Relaxed point defects in Si2ON2 (Cmc21)

Each is one defect in a periodic cell, named by the atoms that it adds and removes. Nearby atoms may have rearranged, and its site needn't be the most stable one. Unless it was free, the lattice is the bulk crystal's, which may come from another functional.

One interstitial As atom (AsN32O16Si32, charge -3), loosely relaxed in r2SCAN:
81
Lattice="8.8849 -5.5014 0 -8.8849 -5.5014 0 0 -5.5014 -9.7122" pbc="T T T"
Si -2.974 -12.95 -9.706
Si 2.943 -12.955 -9.706
Si -1.598 -10.207 -9.69
Si 1.571 -10.21 -9.691
Si -2.807 -7.394 -9.709
Si 2.779 -7.398 -9.71
Si -1.417 -15.571 -9.649
Si 1.385 -15.577 -9.645
O -4.531 -12.517 -9.508
O 4.5 -12.523 -9.51
O -0.013 -9.932 -9.438
N -7.073 -11.707 -8.989
N 7.042 -11.699 -8.992
N -6.209 -8.976 -9.005
N 6.174 -8.972 -9.01
N -2.489 -8.937 -8.962
N 2.465 -8.941 -8.963
N -2.003 -11.715 -8.948
N 1.973 -11.719 -8.947
As -0.018 -15.089 -7.782
Si -1.602 -11.834 -7.277
Si 1.572 -11.838 -7.277
Si -5.996 -9.104 -7.294
Si 5.972 -9.102 -7.296
Si -2.837 -9.02 -7.277
Si 2.815 -9.029 -7.278
Si -1.428 -6.208 -7.304
Si 1.42 -6.229 -7.298
O -0.015 -11.995 -7.016
O -4.405 -9.295 -7.025
O 4.38 -9.299 -7.026
O -0.009 -6.94 -6.814
N -2.491 -13.09 -6.521
N 2.46 -13.095 -6.52
N -1.992 -10.324 -6.524
N 1.967 -10.33 -6.524
N -2.455 -7.536 -6.543
N 2.437 -7.543 -6.541
N -6.643 -10.437 -6.4
N 6.613 -10.432 -6.395
Si -1.597 -10.172 -4.857
Si 1.572 -10.176 -4.857
Si -6.049 -7.442 -4.852
Si -2.874 -7.425 -4.893
Si 2.851 -7.431 -4.888
Si 6.024 -7.439 -4.852
Si -1.625 -4.719 -4.847
Si 1.597 -4.724 -4.849
O -0.013 -4.484 -4.672
O -0.012 -9.868 -4.634
O -4.466 -7.152 -4.628
O 4.44 -7.152 -4.624
N -1.976 -11.676 -4.099
N 1.949 -11.681 -4.098
N -6.484 -8.922 -4.074
N -2.509 -8.932 -4.092
N 2.485 -8.938 -4.091
N 6.46 -8.917 -4.071
N -1.988 -6.206 -4.051
N 1.959 -6.212 -4.052
Si -2.925 -9.11 -2.414
Si 2.897 -9.115 -2.411
Si -1.597 -6.373 -2.4
Si 1.566 -6.377 -2.401
Si -7.305 -6.28 -2.404
Si 7.277 -6.277 -2.405
Si -2.812 -3.572 -2.415
Si 2.785 -3.577 -2.417
O -0.014 -12.058 -2.245
O -4.524 -9.352 -2.246
O 4.496 -9.35 -2.242
O -0.015 -6.685 -2.17
N -6.491 -7.604 -1.66
N -2.551 -7.586 -1.66
N 2.517 -7.592 -1.659
N 6.462 -7.599 -1.66
N 1.915 -4.854 -1.654
N -1.942 -4.849 -1.653
N -2.163 -10.385 -1.623
N 2.137 -10.392 -1.619
O -0.013 -9.639 -0.794

One interstitial As atom (AsN32O16Si32, charge -1), loosely relaxed in r2SCAN:
81
Lattice="8.8849 -5.5014 0 -8.8849 -5.5014 0 0 -5.5014 -9.7122" pbc="T T T"
O -0.005 -15.271 -9.553
O -4.492 -12.591 -9.52
O 4.482 -12.593 -9.52
O -0.004 -9.926 -9.484
N -2.584 -14.449 -9.003
N 2.573 -14.449 -9.003
N -6.978 -11.665 -8.979
N 6.968 -11.665 -8.979
N -2.055 -11.641 -8.972
N 2.046 -11.642 -8.972
N -2.449 -8.903 -8.981
N 2.441 -8.903 -8.981
As -0.005 -13.688 -7.698
Si -1.526 -11.948 -7.3
Si 1.519 -11.948 -7.3
Si -5.962 -9.069 -7.3
Si -2.824 -9.104 -7.314
Si 2.815 -9.105 -7.313
Si 5.953 -9.068 -7.3
Si -1.593 -6.308 -7.291
Si 1.582 -6.308 -7.291
O -4.393 -9.431 -7.1
O 4.384 -9.426 -7.097
O -0.005 -6.554 -7.036
N -1.919 -10.347 -6.579
N 1.911 -10.348 -6.578
N -2.67 -13.044 -6.532
N 2.663 -13.045 -6.532
N -6.825 -10.349 -6.518
N 6.815 -10.348 -6.518
N -2.473 -7.584 -6.546
N 2.461 -7.585 -6.546
O -0.003 -11.976 -6.403
Si -1.559 -10.204 -4.911
Si 1.551 -10.205 -4.91
Si -5.956 -7.417 -4.861
Si -2.833 -7.434 -4.871
Si 2.824 -7.435 -4.871
Si 5.948 -7.416 -4.861
Si -1.589 -4.667 -4.882
Si 1.58 -4.667 -4.882
O -0.004 -4.339 -4.68
O -0.004 -9.858 -4.575
O -4.391 -7.11 -4.542
O 4.382 -7.111 -4.543
N -1.999 -11.681 -4.12
N 1.989 -11.683 -4.119
N -6.389 -8.927 -4.116
N -2.477 -8.949 -4.133
N 2.47 -8.949 -4.132
N 6.381 -8.927 -4.116
N -1.909 -6.186 -4.117
N 1.901 -6.187 -4.117
Si -2.877 -9.076 -2.467
Si 2.868 -9.077 -2.467
Si -7.31 -6.32 -2.469
Si 7.3 -6.319 -2.469
Si -1.572 -6.329 -2.44
Si 1.563 -6.329 -2.44
Si -2.865 -3.574 -2.448
Si 2.856 -3.574 -2.448
O -0.005 -12.123 -2.242
O -4.452 -9.392 -2.214
O 4.443 -9.393 -2.213
O -0.005 -6.659 -2.162
N -1.966 -10.32 -1.7
N 1.956 -10.321 -1.699
N -6.422 -7.571 -1.695
N -2.511 -7.568 -1.699
N 2.502 -7.569 -1.7
N 6.412 -7.57 -1.696
N -1.946 -4.815 -1.697
N 1.937 -4.816 -1.697
Si -2.914 -7.406 -0.026
Si 2.904 -7.407 -0.026
Si -7.287 -4.652 -0.035
Si -1.59 -4.687 -0.014
Si 1.582 -4.687 -0.013
Si 7.276 -4.652 -0.035
Si -2.833 -1.913 -0.024
Si 2.823 -1.913 -0.024

One interstitial As atom (AsN32O16Si32, charge +1), loosely relaxed in r2SCAN:
81
Lattice="8.8849 -5.5014 0 -8.8849 -5.5014 0 0 -5.5014 -9.7122" pbc="T T T"
O -0.004 -9.786 -9.48
O -0.001 -15.619 -9.384
O -4.396 -12.667 -9.431
O 4.371 -12.642 -9.442
As -0.214 -13.439 -9.057
N -2.268 -14.374 -8.968
N 2.35 -14.417 -8.953
N -2.545 -8.965 -8.962
N 2.522 -8.959 -8.956
N -6.846 -11.715 -8.936
N -1.839 -11.712 -8.944
N 1.838 -11.701 -8.932
N 6.826 -11.711 -8.941
Si -6.108 -9.074 -7.275
Si -2.947 -9.074 -7.285
Si 2.955 -9.067 -7.29
Si 6.13 -9.059 -7.273
Si -1.58 -6.363 -7.285
Si 1.579 -6.364 -7.279
Si -1.541 -11.781 -7.204
Si 1.582 -11.765 -7.209
O 4.55 -9.361 -7.192
O -4.529 -9.378 -7.116
O -0.002 -6.73 -7.128
O 0.021 -11.756 -6.754
N -2.424 -13.069 -6.506
N 2.426 -13.079 -6.51
N -6.998 -10.336 -6.53
N -2.073 -10.307 -6.502
N 2.113 -10.307 -6.484
N 7.003 -10.329 -6.539
N -2.539 -7.571 -6.533
N 2.54 -7.573 -6.525
Si -1.572 -10.15 -4.863
Si 1.584 -10.15 -4.853
Si -2.903 -7.42 -4.861
Si -1.565 -4.676 -4.852
Si -6.047 -7.423 -4.845
Si 2.894 -7.42 -4.849
Si 6.039 -7.416 -4.843
Si 1.563 -4.68 -4.848
O 0.005 -9.789 -4.673
O -4.475 -7.101 -4.618
O 4.468 -7.096 -4.614
O -0.002 -4.361 -4.56
N -1.916 -11.675 -4.102
N 1.916 -11.678 -4.095
N -6.396 -8.939 -4.095
N -2.506 -8.923 -4.1
N 2.502 -8.918 -4.082
N 6.385 -8.937 -4.101
N -1.984 -6.174 -4.12
N 1.974 -6.178 -4.105
Si -1.587 -6.32 -2.464
Si -2.88 -9.081 -2.444
Si 2.855 -9.077 -2.42
Si 7.312 -6.352 -2.437
Si -7.321 -6.348 -2.429
Si 1.566 -6.324 -2.448
Si -2.892 -3.587 -2.434
Si 2.872 -3.593 -2.428
O -0.013 -6.612 -2.276
O -4.441 -9.424 -2.163
O 4.425 -9.408 -2.157
O -0.006 -12.178 -2.142
N -1.948 -10.33 -1.687
N 1.933 -10.333 -1.672
N -6.368 -7.576 -1.672
N -2.526 -7.554 -1.708
N 2.467 -7.568 -1.67
N 6.355 -7.573 -1.674
N -1.966 -4.828 -1.668
N 1.946 -4.83 -1.662
Si -2.847 -7.404 -0.046
Si 2.805 -7.426 -0.004
Si -7.27 -4.767 -0.007
Si 7.285 -4.795 -0.036
Si 1.56 -4.655 0
Si -1.562 -4.64 -0.014
Si -2.944 -1.96 -0.007
Si 2.908 -1.961 -0.004

One interstitial As atom (AsN32O16Si32, charge +3), loosely relaxed in r2SCAN:
81
Lattice="8.8849 -5.5014 0 -8.8849 -5.5014 0 0 -5.5014 -9.7122" pbc="T T T"
As 0.001 -12.783 -9.52
O 0.003 -9.813 -9.514
O 0.003 -15.406 -9.449
O -4.419 -12.545 -9.442
O 4.424 -12.547 -9.442
N -2.436 -14.421 -8.954
N 2.441 -14.419 -8.953
N -1.778 -11.738 -9.045
N 1.786 -11.737 -9.044
N -2.536 -8.942 -8.962
N 2.541 -8.941 -8.963
N -6.916 -11.698 -8.944
N 6.921 -11.7 -8.943
O 0.002 -12.293 -7.291
Si -6.014 -9.105 -7.272
Si -2.874 -9.07 -7.276
Si 2.879 -9.068 -7.276
Si 6.018 -9.106 -7.273
Si -1.564 -6.338 -7.272
Si 1.568 -6.337 -7.274
Si -1.614 -11.836 -7.245
Si 1.617 -11.834 -7.245
O -4.441 -9.431 -7.062
O 4.445 -9.431 -7.063
O 0.002 -6.676 -7.05
N -1.913 -10.324 -6.554
N 1.916 -10.322 -6.554
N -2.53 -13.068 -6.54
N 2.535 -13.066 -6.541
N -6.958 -10.321 -6.523
N 6.961 -10.321 -6.523
N -2.495 -7.576 -6.525
N 2.5 -7.574 -6.525
Si -1.567 -10.184 -4.852
Si 1.572 -10.183 -4.852
Si -2.843 -7.424 -4.852
Si 2.848 -7.424 -4.852
Si -1.556 -4.652 -4.851
Si 1.561 -4.65 -4.851
Si -5.968 -7.415 -4.849
Si 5.973 -7.417 -4.848
O 0.002 -9.864 -4.624
O -4.405 -7.065 -4.589
O 4.411 -7.065 -4.589
O 0.003 -4.283 -4.581
N -1.942 -11.699 -4.118
N 1.948 -11.697 -4.117
N -6.338 -8.938 -4.118
N -2.491 -8.944 -4.112
N 2.496 -8.942 -4.112
N 6.343 -8.941 -4.118
N -1.866 -6.197 -4.096
N 1.872 -6.195 -4.096
Si -2.917 -3.558 -2.451
Si 2.921 -3.556 -2.451
Si -2.841 -9.115 -2.448
Si 2.846 -9.114 -2.448
Si -7.32 -6.355 -2.444
Si 7.324 -6.357 -2.443
Si -1.608 -6.298 -2.427
Si 1.614 -6.296 -2.428
O 0.002 -12.209 -2.192
O -4.407 -9.385 -2.147
O 4.411 -9.387 -2.149
O 0.002 -6.591 -1.894
N -1.921 -10.342 -1.681
N 1.925 -10.341 -1.682
N -6.36 -7.568 -1.675
N -2.437 -7.598 -1.668
N 2.444 -7.596 -1.67
N 6.366 -7.57 -1.674
N -1.984 -4.802 -1.689
N 1.988 -4.801 -1.69
Si -1.576 -4.574 -0.055
Si 1.582 -4.574 -0.055
Si -2.916 -7.474 -0.039
Si 2.919 -7.474 -0.041
Si -7.298 -4.729 -0.011
Si 7.304 -4.731 -0.01
Si -2.884 -1.912 -0.006
Si 2.888 -1.911 -0.007

One interstitial As atom (AsN32O16Si32, charge -2, atomic moments summing to 0.6 μB), loosely relaxed in r2SCAN:
81
Lattice="8.8849 -5.5014 0 -8.8849 -5.5014 0 0 -5.5014 -9.7122" pbc="T T T"
Si -2.965 -12.95 -9.707
Si 2.969 -12.947 -9.707
Si -1.58 -10.22 -9.684
Si 1.582 -10.216 -9.683
Si 7.416 -10.096 -9.651
Si -2.794 -7.413 -9.706
Si 2.798 -7.409 -9.706
Si -7.417 -10.091 -9.649
O -4.52 -12.51 -9.496
O 4.525 -12.509 -9.497
O 0.001 -9.922 -9.42
N -7.05 -11.708 -8.959
N -6.147 -8.984 -9.018
N 6.149 -8.989 -9.018
N -1.831 -6.21 -8.959
N -1.977 -11.733 -8.939
N 1.984 -11.728 -8.939
N -2.49 -8.954 -8.949
N 2.49 -8.95 -8.948
As -0.001 -14.752 -7.925
Si -1.579 -11.844 -7.267
Si 1.587 -11.84 -7.267
Si -6.002 -9.097 -7.3
Si -2.86 -9.078 -7.271
Si 2.862 -9.072 -7.27
Si 6.005 -9.1 -7.3
Si -1.546 -6.316 -7.273
Si 1.546 -6.312 -7.274
O -4.422 -9.334 -6.99
O 4.424 -9.325 -6.989
O 0.004 -11.915 -6.948
O 0 -6.668 -6.869
N -2.467 -13.102 -6.514
N 2.476 -13.098 -6.514
N -2.008 -10.348 -6.506
N 2.012 -10.345 -6.506
N -2.453 -7.596 -6.512
N 2.453 -7.591 -6.511
N -6.737 -10.416 -6.445
N 6.733 -10.421 -6.445
Si -1.581 -10.197 -4.848
Si 1.587 -10.193 -4.847
Si -6.035 -7.453 -4.845
Si -2.866 -7.458 -4.848
Si 2.869 -7.453 -4.849
Si 6.038 -7.455 -4.846
Si -1.601 -4.732 -4.846
Si 1.6 -4.728 -4.846
O -0.001 -4.462 -4.687
O 0.002 -9.869 -4.645
O -4.451 -7.162 -4.616
O 4.455 -7.156 -4.621
N -1.955 -11.7 -4.088
N 1.962 -11.696 -4.087
N -2.493 -8.961 -4.073
N 2.498 -8.955 -4.072
N -6.46 -8.941 -4.075
N 6.456 -8.945 -4.077
N -1.963 -6.222 -4.057
N 1.968 -6.217 -4.057
Si -2.917 -9.127 -2.398
Si 2.918 -9.123 -2.396
Si -1.577 -6.389 -2.397
Si 1.58 -6.385 -2.397
Si -7.292 -6.296 -2.398
Si 7.295 -6.301 -2.398
Si -2.798 -3.595 -2.412
Si 2.799 -3.592 -2.412
O 0.002 -12.065 -2.22
O -4.512 -9.372 -2.228
O 4.513 -9.373 -2.223
O 0.002 -6.71 -2.174
N -6.477 -7.616 -1.65
N -2.537 -7.599 -1.657
N 2.542 -7.594 -1.657
N 6.482 -7.621 -1.651
N -2.149 -10.408 -1.612
N 2.147 -10.401 -1.612
N -1.92 -4.866 -1.649
N 1.921 -4.862 -1.648
O -0.001 -9.683 -0.688

One interstitial As atom (AsN32O16Si32, atomic moments summing to 0.5 μB), loosely relaxed in r2SCAN:
81
Lattice="8.8849 -5.5014 0 -8.8849 -5.5014 0 0 -5.5014 -9.7122" pbc="T T T"
O -0.005 -15.335 -9.481
O -4.47 -12.567 -9.498
O 4.461 -12.567 -9.498
O -0.004 -9.88 -9.474
N -2.612 -14.476 -9.027
N 2.602 -14.475 -9.027
N -6.963 -11.687 -8.974
N -1.984 -11.68 -8.968
N 1.976 -11.68 -8.968
N 6.954 -11.687 -8.974
N -2.493 -8.925 -8.972
N 2.484 -8.925 -8.971
As -0.004 -13.809 -7.814
Si -1.628 -11.849 -7.286
Si 1.619 -11.85 -7.286
Si -6.006 -9.065 -7.311
Si -2.876 -9.076 -7.299
Si 2.867 -9.076 -7.298
Si 5.996 -9.064 -7.311
Si -1.586 -6.323 -7.292
Si 1.576 -6.323 -7.292
O -4.438 -9.409 -7.063
O 4.429 -9.407 -7.061
O -0.005 -6.613 -7.044
O -0.005 -11.956 -6.806
N -2.62 -13.038 -6.527
N 2.612 -13.038 -6.527
N -6.897 -10.327 -6.536
N -1.98 -10.319 -6.544
N 1.971 -10.319 -6.544
N 6.887 -10.327 -6.536
N -2.5 -7.567 -6.538
N 2.49 -7.566 -6.538
Si -1.579 -10.185 -4.883
Si 1.57 -10.184 -4.883
Si -2.844 -7.42 -4.859
Si 2.835 -7.421 -4.859
Si -1.581 -4.662 -4.874
Si 1.572 -4.661 -4.874
Si -5.965 -7.417 -4.85
Si 5.956 -7.417 -4.85
O -0.004 -4.306 -4.666
O -0.004 -9.874 -4.633
O -4.404 -7.094 -4.544
O 4.395 -7.094 -4.545
N -1.971 -11.688 -4.121
N 1.962 -11.688 -4.121
N -6.378 -8.931 -4.115
N -2.48 -8.934 -4.116
N 2.471 -8.933 -4.116
N 6.37 -8.932 -4.115
N -1.91 -6.178 -4.116
N 1.901 -6.178 -4.115
Si -2.871 -9.079 -2.454
Si 2.862 -9.079 -2.453
Si -7.316 -6.337 -2.46
Si 7.307 -6.337 -2.46
Si -1.571 -6.326 -2.437
Si 1.562 -6.326 -2.437
Si -2.878 -3.582 -2.443
Si 2.869 -3.582 -2.442
O -0.005 -12.161 -2.223
O -4.442 -9.407 -2.201
O 4.433 -9.407 -2.202
O -0.005 -6.653 -2.159
N -1.943 -10.326 -1.704
N 1.933 -10.326 -1.704
N -6.4 -7.574 -1.692
N -2.506 -7.568 -1.697
N 2.496 -7.567 -1.697
N 6.391 -7.575 -1.692
N -1.953 -4.819 -1.684
N 1.944 -4.819 -1.684
Si -2.907 -7.423 -0.032
Si 2.898 -7.423 -0.032
Si -7.271 -4.683 -0.035
Si -1.583 -4.676 -0.009
Si 1.575 -4.676 -0.009
Si 7.261 -4.684 -0.036
Si -2.859 -1.923 -0.021
Si 2.85 -1.923 -0.021

One interstitial As atom (AsN32O16Si32, charge +2, atomic moments summing to 0.6 μB), loosely relaxed in r2SCAN:
81
Lattice="8.8849 -5.5014 0 -8.8849 -5.5014 0 0 -5.5014 -9.7122" pbc="T T T"
O -0.001 -15.492 -9.484
O -0.002 -9.811 -9.481
O 4.428 -12.654 -9.427
O -4.402 -12.632 -9.447
As 0.213 -13.432 -9.129
N -2.356 -14.406 -8.959
N 2.237 -14.344 -8.967
N -1.86 -11.707 -8.963
N 1.846 -11.718 -8.963
N 6.888 -11.709 -8.954
N -2.509 -8.956 -8.972
N 2.525 -8.955 -8.966
N -6.862 -11.701 -8.949
Si -6.105 -9.054 -7.267
Si -2.933 -9.063 -7.309
Si 6.082 -9.074 -7.28
Si 2.931 -9.049 -7.292
Si -1.578 -6.354 -7.283
Si 1.574 -6.346 -7.281
Si -1.61 -11.769 -7.24
Si 1.595 -11.747 -7.211
O -4.531 -9.379 -7.219
O 4.504 -9.39 -7.122
O 0.001 -6.708 -7.113
O -0.004 -11.955 -6.958
N -2.457 -13.069 -6.527
N 2.46 -13.048 -6.523
N -7.007 -10.306 -6.545
N -2.055 -10.298 -6.513
N 2.027 -10.275 -6.511
N 6.991 -10.324 -6.541
N -2.541 -7.568 -6.541
N 2.539 -7.549 -6.538
Si -1.587 -10.152 -4.859
Si 1.573 -10.137 -4.853
Si -2.885 -7.416 -4.861
Si 2.895 -7.404 -4.863
Si 6.029 -7.419 -4.853
Si -1.565 -4.672 -4.857
Si 1.556 -4.659 -4.854
Si -6.021 -7.407 -4.845
O -0.007 -9.81 -4.68
O -4.454 -7.077 -4.614
O 4.462 -7.078 -4.613
O -0.004 -4.332 -4.569
N -1.916 -11.681 -4.115
N 1.923 -11.667 -4.117
N -6.379 -8.928 -4.114
N -2.512 -8.922 -4.101
N 2.505 -8.909 -4.102
N 6.376 -8.94 -4.114
N -1.941 -6.186 -4.119
N 1.952 -6.17 -4.123
Si 2.889 -9.074 -2.45
Si -7.312 -6.347 -2.453
Si -1.569 -6.326 -2.455
Si 1.575 -6.312 -2.464
Si -2.874 -9.078 -2.441
Si 7.319 -6.344 -2.448
Si -2.87 -3.586 -2.443
Si 2.883 -3.579 -2.444
O 0.005 -12.147 -2.155
O -4.438 -9.402 -2.162
O 4.445 -9.4 -2.157
O 0.008 -6.641 -2.191
N -1.958 -10.335 -1.691
N 1.967 -10.329 -1.699
N -6.371 -7.569 -1.683
N -2.47 -7.576 -1.678
N 2.501 -7.557 -1.693
N 6.38 -7.574 -1.686
N -1.947 -4.828 -1.683
N 1.957 -4.821 -1.679
Si 2.891 -7.385 -0.052
Si -7.271 -4.791 -0.057
Si -2.845 -7.421 -0.022
Si 7.244 -4.757 -0.034
Si -1.565 -4.657 -0.023
Si 1.556 -4.63 -0.028
Si -2.874 -1.959 -0.019
Si 2.916 -1.954 -0.019
